Relaxed crystal structures

BaPdAl (P213), relaxed in r2SCAN:
{"group": "P2_13", "cell": {"a": 6.932}, "sites": [["Ba", "4a", 0.0945, 0.0945, 0.0945], ["Pd", "4a", 0.8373, 0.8373, 0.8373], ["Al", "4a", 0.3991, 0.3991, 0.3991]]}

NaPdP (P213), relaxed in r2SCAN:
{"group": "P2_13", "cell": {"a": 6.248}, "sites": [["Na", "4a", 0.137, 0.137, 0.137], ["Pd", "4a", 0.8462, 0.8462, 0.8462], ["P", "4a", 0.4233, 0.4233, 0.4233]]}

MgPdH (P213), relaxed in r2SCAN:
{"group": "P2_13", "cell": {"a": 5.214}, "sites": [["Mg", "4a", 0.154, 0.154, 0.154], ["Pd", "4a", 0.8521, 0.8521, 0.8521], ["H", "4a", 0.4102, 0.4102, 0.4102]]}

CaPdH (P213), relaxed in r2SCAN:
{"group": "P2_13", "cell": {"a": 5.672}, "sites": [["Ca", "4a", 0.1654, 0.1654, 0.1654], ["Pd", "4a", 0.8419, 0.8419, 0.8419], ["H", "4a", 0.4172, 0.4172, 0.4172]]}
